Relaxed point defects in Ba3In2O5FCl (I4mm)

Each is one defect in a periodic cell, named by the atoms that it adds and removes. Nearby atoms may have rearranged, and its site needn't be the most stable one. Unless it was free, the lattice is the bulk crystal's, which may come from another functional.

One F vacancy (Ba54Cl18F17In36O90, charge +1), relaxed in r2SCAN:
215
Lattice="10.5244 -2.1049 -12.6363 -2.1049 10.5244 -12.6363 10.5244 6.3147 12.6363" pbc="T T T"
Ba 8.422 8.418 -25.159
Ba 8.424 8.426 -21.213
Cl 8.423 4.211 -18.012
Cl 4.217 8.422 -18.017
Cl 8.425 8.42 -18.034
Cl 12.64 8.415 -18.02
Ba 6.319 6.32 -16.729
Ba 10.529 6.32 -16.728
Ba 6.322 10.526 -16.727
Ba 10.527 10.526 -16.732
O 6.317 4.225 -15.054
O 10.53 4.225 -15.057
O 4.229 6.319 -15.056
O 8.424 6.324 -15.088
O 12.622 6.317 -15.053
O 6.328 8.424 -15.084
O 10.522 8.422 -15.091
O 4.23 10.528 -15.055
O 8.425 10.52 -15.087
O 12.618 10.527 -15.06
O 14.739 12.63 -15.101
O 8.424 2.117 -15.031
O 2.121 8.425 -15.028
In 8.424 4.222 -14.667
In 4.226 8.423 -14.662
In 8.426 8.422 -14.677
In 12.621 8.424 -14.659
In 12.643 12.642 -14.694
O 4.208 4.216 -12.629
O 12.649 4.202 -12.637
O 8.424 4.349 -12.602
Ba 6.274 6.269 -12.598
Ba 10.578 6.266 -12.596
O 4.354 8.422 -12.596
O 8.433 8.424 -12.6
O 12.489 8.422 -12.594
Ba 6.273 10.575 -12.593
Ba 10.576 10.576 -12.593
O 8.423 12.493 -12.596
O 12.634 12.631 -12.633
O 16.839 12.623 -12.622
Ba 6.327 2.099 -12.509
Ba 10.517 2.097 -12.51
Ba 2.104 6.328 -12.491
Ba 14.749 6.328 -12.494
Ba 2.1 10.517 -12.505
Ba 14.746 10.525 -12.49
In 8.423 0 -10.513
In 12.63 -0.001 -10.508
In 4.203 4.199 -10.513
In 8.424 4.244 -10.482
In 12.645 4.196 -10.519
In 0.003 8.421 -10.505
In 4.25 8.421 -10.475
In 8.427 8.42 -10.522
In 12.596 8.42 -10.472
In 16.84 8.424 -10.489
In 8.423 12.596 -10.474
In 12.646 12.643 -10.518
In 16.845 12.634 -10.494
O 8.422 2.117 -10.399
O 2.122 8.42 -10.391
O 14.722 8.419 -10.383
O 10.526 0 -10.328
O 12.632 2.101 -10.32
O 6.316 4.205 -10.335
O 10.533 4.204 -10.345
O 14.737 4.213 -10.298
O 4.21 6.312 -10.33
O 12.636 6.31 -10.335
O 0.005 10.524 -10.324
O 4.209 10.53 -10.338
O 12.638 10.53 -10.332
O 16.843 10.528 -10.301
O 6.314 12.635 -10.332
O 10.533 12.636 -10.333
O 14.74 12.628 -10.316
O 18.948 12.631 -10.296
O 16.841 14.736 -10.3
O 8.425 6.349 -10.054
O 6.357 8.421 -10.052
O 10.493 8.42 -10.039
O 8.424 10.491 -10.05
Ba 6.341 2.085 -8.579
Ba 10.512 2.087 -8.582
Ba 14.732 2.101 -8.568
Ba 6.208 6.201 -8.556
Ba 10.64 6.196 -8.555
Ba 2.093 6.339 -8.57
Ba 14.752 6.333 -8.571
Ba 2.09 10.511 -8.58
Ba 14.754 10.514 -8.569
Ba 18.948 10.533 -8.562
Ba 6.205 10.638 -8.554
Ba 10.641 10.641 -8.554
Ba 14.735 14.734 -8.572
F 8.425 0.04 -8.146
F 12.62 -0.011 -8.14
F 8.433 4.08 -8.133
F 4.232 4.203 -8.128
F 12.61 4.197 -8.138
F 0.042 8.426 -8.136
F 4.096 8.42 -8.128
F 12.752 8.407 -8.117
F 16.785 8.411 -8.132
F 4.2 12.609 -8.138
F 12.628 12.623 -8.137
F 16.829 12.62 -8.123
F 8.415 12.747 -8.119
Cl 2.106 2.102 -5.383
Cl 6.326 2.108 -5.383
Cl 10.526 2.113 -5.383
Cl 14.733 2.1 -5.377
Cl 2.113 6.326 -5.38
Cl 10.489 6.34 -5.386
Cl 14.73 6.314 -5.385
Cl 18.946 6.331 -5.38
Cl 6.359 6.361 -5.392
Cl 6.341 10.488 -5.386
Cl 10.499 10.496 -5.396
Cl 14.736 10.531 -5.377
Cl 10.544 14.729 -5.384
Ba 4.221 -0.005 -4.076
Ba 0 4.217 -4.078
Ba 4.218 4.212 -4.11
Ba 8.431 4.209 -4.06
Ba 12.625 4.206 -4.073
Ba 16.843 4.212 -4.105
Ba 4.212 8.431 -4.06
Ba 12.628 8.419 -4.092
Ba 16.844 8.426 -4.072
Ba 4.206 12.621 -4.072
Ba 8.425 12.631 -4.087
Ba 12.64 12.64 -4.072
Ba 8.428 8.426 -3.998
O 2.109 -0.002 -2.457
O 0.001 2.107 -2.461
O 4.212 2.11 -2.467
O 2.114 4.208 -2.471
O 6.317 4.216 -2.467
O 14.738 4.214 -2.465
O 18.945 4.206 -2.463
O 4.22 6.314 -2.472
O 12.63 6.314 -2.461
O 16.843 6.317 -2.454
O 14.734 8.419 -2.457
O 12.632 10.531 -2.465
O 6.314 12.628 -2.462
O 10.536 12.636 -2.457
O 8.419 14.734 -2.459
O 8.425 2.095 -2.42
O 12.633 2.095 -2.422
O 10.53 4.203 -2.389
O 8.428 6.309 -2.406
O 6.313 8.426 -2.407
O 10.541 8.428 -2.415
O 4.204 10.527 -2.387
O 8.431 10.54 -2.416
In 2.106 2.104 -2.06
In 6.308 2.118 -2.059
In 2.122 6.303 -2.062
In 14.737 6.314 -2.051
In 18.947 6.308 -2.054
In 14.726 10.518 -2.053
In 10.53 2.096 -2.024
In 6.314 6.312 -2.029
In 10.537 6.319 -2.023
In 6.322 10.537 -2.022
In 10.538 10.538 -2.023
In 6.317 14.734 -2.049
In 10.523 14.736 -2.044
O 2.109 2.108 0.002
O 6.317 2.118 0.003
O 6.302 6.304 0.028
O 14.731 6.316 0.01
O 18.945 6.275 0.004
O 10.549 6.352 0.031
O 6.349 10.542 0.031
O 10.547 10.539 0.036
O 10.496 14.734 0.012
Ba 4.21 4.207 0.12
Ba 8.434 4.222 0.143
Ba 12.63 4.218 0.144
Ba 16.856 4.218 0.114
Ba 12.622 8.417 0.129
Ba 8.425 12.632 0.134
Ba 8.426 8.427 0.151
In 6.306 2.118 2.12
In 10.53 6.315 2.148
In 14.739 6.316 2.136
In 6.315 6.314 2.151
In 10.527 10.526 2.162
O 4.209 2.105 2.313
O 6.319 4.211 2.335
O 10.527 4.197 2.252
O 14.733 4.213 2.318
O 8.424 6.317 2.321
O 12.634 6.319 2.334
O 16.845 6.314 2.312
O 6.321 8.422 2.324
O 14.743 8.418 2.323
O 12.633 10.529 2.342
O 10.528 12.634 2.335
O 10.527 8.42 2.356
O 8.422 10.526 2.353
Ba 8.439 4.227 4.064
Ba 12.621 4.228 4.065
Ba 8.421 8.421 4.076
Ba 12.644 8.424 4.074
F 6.322 6.311 4.509
F 10.522 6.255 4.506
F 14.747 6.303 4.502
F 10.528 10.53 4.524
Cl 8.414 4.194 7.244
Ba 10.526 6.31 8.537

O in place of one Cl atom (Ba54Cl17F18In36O91, charge -1), relaxed in r2SCAN:
216
Lattice="10.5244 -2.1049 -12.6363 -2.1049 10.5244 -12.6363 10.5244 6.3147 12.6363" pbc="T T T"
Ba 8.419 8.422 -25.068
Ba 8.42 8.418 -21.099
Cl 8.414 4.249 -17.969
Cl 4.243 8.419 -17.971
Cl 12.588 8.424 -17.959
O 8.416 8.424 -16.911
Ba 6.432 6.43 -16.61
Ba 10.403 6.432 -16.62
Ba 6.426 10.411 -16.618
Ba 10.407 10.413 -16.613
O 8.42 2.078 -15.079
O 10.518 4.211 -15.053
O 2.076 8.417 -15.094
O 6.321 4.21 -15.03
O 4.208 6.318 -15.049
O 12.625 6.317 -15.038
O 4.203 10.522 -15.032
O 12.629 10.526 -15.021
O 14.735 12.633 -15.034
O 8.423 6.244 -14.752
O 6.239 8.425 -14.758
O 10.593 8.424 -14.76
O 8.416 10.599 -14.762
In 8.416 8.422 -14.736
In 8.422 4.148 -14.595
In 4.144 8.417 -14.601
In 12.687 8.419 -14.602
In 12.619 12.625 -14.636
O 8.417 0.016 -12.551
O 4.201 4.217 -12.576
O 12.61 4.193 -12.573
Ba 6.357 6.359 -12.557
Ba 10.476 6.365 -12.574
O 0.011 8.416 -12.557
O 8.422 8.428 -12.617
Ba 6.355 10.479 -12.571
Ba 10.475 10.48 -12.568
O 16.853 12.637 -12.562
O 12.652 12.683 -12.569
O 8.44 4.018 -12.535
O 4.01 8.411 -12.543
O 12.806 8.41 -12.546
Ba 6.304 2.104 -12.433
Ba 10.539 2.1 -12.443
Ba 2.104 6.301 -12.439
Ba 14.728 6.3 -12.438
Ba 2.105 10.541 -12.446
Ba 14.724 10.533 -12.43
In 4.215 4.217 -10.456
In 8.416 8.42 -10.506
In 8.421 -0.004 -10.42
In 12.626 -0.003 -10.438
In 8.421 4.191 -10.428
In 12.613 4.213 -10.448
In -0.003 8.421 -10.426
In 4.189 8.417 -10.438
In 12.637 8.417 -10.443
In 16.836 8.42 -10.425
In 8.414 12.641 -10.444
In 12.621 12.626 -10.445
In 16.841 12.633 -10.437
O 14.726 4.208 -10.28
O 8.417 6.307 -10.325
O 6.303 8.417 -10.329
O 10.526 8.422 -10.316
O 8.415 10.531 -10.322
O 12.649 10.525 -10.262
O 10.526 -0.017 -10.245
O 8.416 2.086 -10.155
O 12.624 2.101 -10.248
O 6.314 4.191 -10.245
O 10.52 4.187 -10.192
O 4.188 6.313 -10.228
O 12.642 6.313 -10.232
O 2.085 8.414 -10.158
O 14.743 8.421 -10.192
O -0.014 10.525 -10.243
O 4.182 10.523 -10.245
O 16.841 10.531 -10.24
O 6.307 12.648 -10.244
O 14.736 12.635 -10.249
O 18.943 12.641 -10.25
O 10.52 12.652 -10.238
O 16.853 14.733 -10.245
Ba 6.324 6.325 -8.551
Ba 6.317 10.516 -8.557
Ba 10.517 10.521 -8.555
Ba 6.293 2.112 -8.494
Ba 10.536 2.095 -8.492
Ba 14.73 2.112 -8.517
Ba 2.105 6.295 -8.496
Ba 10.511 6.332 -8.549
Ba 14.729 6.303 -8.506
Ba 2.106 10.536 -8.497
Ba 14.722 10.526 -8.497
Ba 18.939 10.529 -8.506
Ba 14.744 14.727 -8.508
F 4.186 4.181 -8.073
F 12.667 4.187 -8.062
F 8.382 4.25 -8.057
F 4.243 8.417 -8.065
F 8.403 8.408 -8.137
F 12.59 8.426 -8.073
F 4.196 12.628 -8.072
F 8.409 12.583 -8.075
F 12.633 12.576 -8.062
F 16.88 12.666 -8.052
F 8.467 -0.096 -8.03
F 12.579 -0.046 -8.047
F 16.839 8.413 -8.049
F -0.1 8.456 -8.034
Cl 6.308 6.316 -5.36
Cl 10.53 6.322 -5.361
Cl 6.312 10.523 -5.363
Cl 10.522 10.514 -5.356
Cl 2.107 2.106 -5.344
Cl 6.349 2.072 -5.324
Cl 10.522 2.069 -5.327
Cl 14.694 2.07 -5.332
Cl 14.729 6.318 -5.332
Cl 18.938 6.309 -5.335
Cl 2.069 6.353 -5.325
Cl 14.769 10.555 -5.317
Cl 10.519 14.735 -5.332
Ba 8.412 4.204 -4.055
Ba 12.631 4.198 -4.053
Ba 4.22 0.007 -4.049
Ba 0.002 4.22 -4.049
Ba 4.207 4.215 -4.043
Ba 16.836 4.206 -4.035
Ba 4.197 8.415 -4.049
Ba 8.415 8.418 -4.038
Ba 12.633 8.424 -4.028
Ba 16.834 8.43 -4.037
Ba 4.197 12.636 -4.042
Ba 8.417 12.624 -4.036
Ba 12.635 12.617 -4.049
O 10.523 4.238 -2.454
O 2.107 0.001 -2.393
O -0.001 2.105 -2.388
O 4.207 2.112 -2.414
O 8.417 2.11 -2.401
O 12.625 2.107 -2.394
O 2.105 4.21 -2.406
O 6.309 4.214 -2.411
O 14.734 4.209 -2.42
O 18.941 4.209 -2.388
O 4.204 6.312 -2.398
O 8.417 6.319 -2.401
O 12.632 6.319 -2.392
O 16.838 6.308 -2.394
O 6.312 8.42 -2.4
O 10.524 8.422 -2.4
O 14.733 8.419 -2.38
O 4.234 10.526 -2.449
O 8.417 10.52 -2.403
O 12.626 10.521 -2.389
O 6.319 12.63 -2.396
O 10.518 12.626 -2.395
O 8.419 14.732 -2.395
In 2.105 2.106 -1.993
In 6.318 2.099 -2.01
In 10.519 2.168 -1.97
In 2.089 6.324 -2.006
In 6.312 6.316 -1.998
In 10.524 6.32 -1.992
In 14.736 6.31 -1.987
In 18.942 6.31 -1.98
In 6.316 10.524 -1.985
In 10.522 10.526 -1.988
In 14.745 10.537 -2.004
In 6.313 14.731 -1.988
In 10.521 14.734 -1.987
O 2.108 2.105 0.071
O 6.286 2.124 0.058
O 10.519 2.287 0.089
O 6.318 6.318 0.064
O 10.52 6.306 0.072
O 14.745 6.277 0.077
O 6.317 10.533 0.08
O 10.488 10.518 0.074
Ba 4.202 4.212 0.165
Ba 8.403 4.21 0.192
Ba 12.635 4.21 0.194
Ba 16.838 4.209 0.172
Ba 8.415 8.413 0.184
Ba 12.64 8.422 0.178
Ba 8.418 12.632 0.183
In 6.313 2.097 2.181
In 6.307 6.312 2.188
In 10.52 6.312 2.201
In 14.736 6.309 2.204
In 10.518 10.522 2.199
O 14.731 8.419 2.349
O 4.203 2.106 2.393
O 6.304 4.208 2.374
O 14.735 4.207 2.436
O 8.412 6.315 2.38
O 12.629 6.315 2.379
O 16.84 6.307 2.408
O 6.314 8.416 2.383
O 10.518 8.417 2.377
O 8.415 10.524 2.41
O 12.626 10.521 2.357
O 10.514 12.628 2.398
O 10.517 4.221 2.455
Ba 8.403 4.206 4.128
Ba 12.621 4.209 4.134
Ba 8.418 8.412 4.125
Ba 12.63 8.422 4.115
F 6.294 6.298 4.564
F 10.509 6.345 4.579
F 14.72 6.367 4.575
F 10.554 10.51 4.572
Cl 8.42 4.21 7.309
Ba 10.523 6.318 8.613

O in place of one F atom (Ba54Cl18F17In36O91, charge -1), relaxed in r2SCAN:
216
Lattice="10.5244 -2.1049 -12.6363 -2.1049 10.5244 -12.6363 10.5244 6.3147 12.6363" pbc="T T T"
Ba 8.423 8.426 -25.099
Ba 8.421 8.423 -21.157
Cl 8.42 4.214 -17.988
Cl 4.213 8.419 -17.987
Cl 8.421 8.421 -17.974
Cl 12.622 8.427 -17.985
Ba 6.319 6.317 -16.67
Ba 10.524 6.316 -16.672
Ba 6.317 10.523 -16.671
Ba 10.525 10.526 -16.67
O 8.421 2.096 -15.095
O 6.316 4.202 -15.062
O 10.526 4.201 -15.061
O 4.202 6.314 -15.063
O 12.64 6.316 -15.063
O 2.094 8.42 -15.096
O 4.201 10.525 -15.061
O 12.642 10.528 -15.061
O 8.422 6.308 -15.025
O 6.309 8.42 -15.023
O 10.533 8.421 -15.027
O 8.421 10.533 -15.025
O 14.739 12.634 -15.041
In 8.421 4.195 -14.645
In 4.195 8.419 -14.647
In 8.422 8.42 -14.625
In 12.647 8.421 -14.648
In 12.628 12.628 -14.637
O 8.421 0.017 -12.573
O 8.417 4.084 -12.593
O 4.201 4.202 -12.576
O 12.639 4.204 -12.577
O 0.012 8.422 -12.575
O 4.079 8.415 -12.596
O 8.423 8.421 -12.575
O 12.756 8.423 -12.596
O 12.643 12.643 -12.578
O 16.854 12.641 -12.578
Ba 6.308 2.115 -12.461
Ba 10.534 2.116 -12.462
Ba 2.112 6.307 -12.47
Ba 14.725 6.308 -12.469
Ba 2.116 10.534 -12.464
Ba 14.726 10.53 -12.471
Ba 6.341 6.341 -12.441
Ba 10.5 6.341 -12.439
Ba 6.342 10.501 -12.44
Ba 10.5 10.502 -12.439
In 12.629 0.001 -10.451
In 8.418 4.188 -10.467
O 8.418 6.277 -10.451
In 4.186 8.419 -10.47
O 6.276 8.42 -10.454
O 10.562 8.42 -10.452
In 12.651 8.42 -10.471
In 16.838 8.418 -10.452
O 8.419 10.563 -10.453
In 16.839 12.63 -10.455
In 8.418 12.651 -10.471
In 8.419 0.002 -10.443
In 4.216 4.217 -10.444
In 12.622 4.218 -10.445
In 0 8.419 -10.446
In 8.42 8.421 -10.404
In 12.621 12.622 -10.446
O 10.525 -0.001 -10.266
O 12.632 2.105 -10.277
O 6.313 4.198 -10.262
O 10.524 4.2 -10.266
O 14.735 4.207 -10.281
O 4.196 6.314 -10.262
O 12.641 6.316 -10.264
O -0.002 10.525 -10.264
O 4.197 10.524 -10.268
O 12.641 10.525 -10.266
O 16.841 10.525 -10.275
O 6.314 12.641 -10.265
O 10.524 12.642 -10.266
O 14.736 12.638 -10.279
O 18.944 12.63 -10.272
O 16.842 14.735 -10.272
O 8.42 2.096 -10.212
O 2.094 8.419 -10.214
O 14.744 8.421 -10.223
Ba 6.297 2.116 -8.522
Ba 10.542 2.12 -8.522
Ba 14.735 2.107 -8.529
Ba 2.113 6.296 -8.526
Ba 14.723 6.298 -8.527
Ba 6.407 6.409 -8.531
Ba 10.434 6.407 -8.531
Ba 6.406 10.436 -8.531
Ba 10.434 10.435 -8.529
Ba 2.119 10.543 -8.522
Ba 14.723 10.54 -8.526
Ba 18.943 10.522 -8.527
Ba 14.733 14.736 -8.525
O 8.417 8.418 -8.254
F 8.416 -0.033 -8.076
F 12.62 -0.003 -8.082
F 4.148 4.151 -8.084
F 12.674 4.154 -8.082
F 8.416 4.269 -8.088
F -0.034 8.405 -8.079
F 4.268 8.418 -8.093
F 12.564 8.419 -8.098
F 16.857 8.412 -8.078
F 8.419 12.561 -8.097
F 16.838 12.623 -8.089
F 4.161 12.67 -8.082
F 12.671 12.672 -8.083
Cl 2.102 2.1 -5.354
Cl 6.314 2.098 -5.351
Cl 14.74 2.106 -5.356
Cl 2.099 6.315 -5.351
Cl 18.945 6.302 -5.358
Cl 14.738 10.528 -5.35
Cl 10.514 14.739 -5.355
Cl 10.529 2.096 -5.35
Cl 6.298 6.299 -5.342
Cl 10.548 6.309 -5.347
Cl 14.742 6.312 -5.35
Cl 6.307 10.55 -5.346
Cl 10.538 10.54 -5.338
Ba 4.207 0.004 -4.06
Ba 0.004 4.207 -4.06
Ba 8.417 4.215 -4.064
Ba 12.638 4.212 -4.061
Ba 4.214 8.418 -4.065
Ba 8.419 8.421 -4.089
Ba 16.838 8.419 -4.062
Ba 4.216 12.639 -4.059
Ba 12.626 12.625 -4.059
Ba 4.208 4.208 -4.043
Ba 16.842 4.21 -4.042
Ba 12.633 8.423 -4.045
Ba 8.422 12.631 -4.045
O 10.526 4.223 -2.457
O 4.222 10.528 -2.457
O 2.107 0.004 -2.406
O 0.004 2.106 -2.405
O 4.212 2.104 -2.41
O 8.42 2.115 -2.427
O 12.631 2.116 -2.424
O 2.105 4.212 -2.409
O 6.316 4.211 -2.407
O 14.738 4.212 -2.408
O 18.948 4.215 -2.404
O 4.211 6.316 -2.409
O 8.419 6.321 -2.425
O 12.632 6.317 -2.405
O 16.84 6.315 -2.408
O 6.318 8.419 -2.425
O 10.522 8.418 -2.425
O 14.738 8.421 -2.409
O 8.418 10.521 -2.424
O 12.629 10.524 -2.402
O 6.32 12.633 -2.401
O 10.523 12.628 -2.401
O 8.425 14.739 -2.407
In 2.109 2.109 -2
In 6.32 2.103 -2
In 10.525 2.123 -2.011
In 2.104 6.32 -2
In 6.318 6.318 -2.008
In 10.522 6.315 -2.009
In 14.736 6.317 -2.001
In 18.946 6.322 -1.999
In 6.315 10.521 -2.01
In 10.521 10.519 -2.009
In 14.739 10.528 -2
In 6.319 14.738 -2.002
In 10.53 14.736 -2.002
O 10.525 2.232 0.04
O 2.104 2.104 0.06
O 6.308 2.115 0.06
O 6.321 6.324 0.054
O 10.519 6.307 0.056
O 14.737 6.318 0.059
O 6.308 10.522 0.055
O 10.508 10.513 0.052
Ba 4.213 4.213 0.181
Ba 8.412 4.202 0.168
Ba 12.634 4.204 0.167
Ba 16.832 4.208 0.179
Ba 8.417 8.415 0.157
Ba 12.637 8.424 0.174
Ba 8.42 12.63 0.166
In 6.322 2.098 2.192
In 6.314 6.315 2.18
In 10.521 6.313 2.185
In 14.732 6.315 2.184
In 10.521 10.522 2.177
O 4.209 2.109 2.361
O 6.311 4.211 2.357
O 10.522 4.22 2.417
O 14.739 4.211 2.36
O 8.417 6.314 2.366
O 12.627 6.313 2.363
O 16.837 6.317 2.37
O 6.314 8.419 2.368
O 10.519 8.418 2.359
O 14.725 8.418 2.361
O 8.417 10.525 2.362
O 12.625 10.517 2.353
O 10.521 12.626 2.361
Ba 8.403 4.199 4.111
Ba 12.641 4.199 4.111
Ba 8.417 8.414 4.106
Ba 12.624 8.416 4.106
F 10.514 10.507 4.547
F 6.307 6.304 4.55
F 10.51 6.332 4.558
F 14.724 6.304 4.553
Cl 8.428 4.221 7.289
Ba 10.527 6.319 8.593
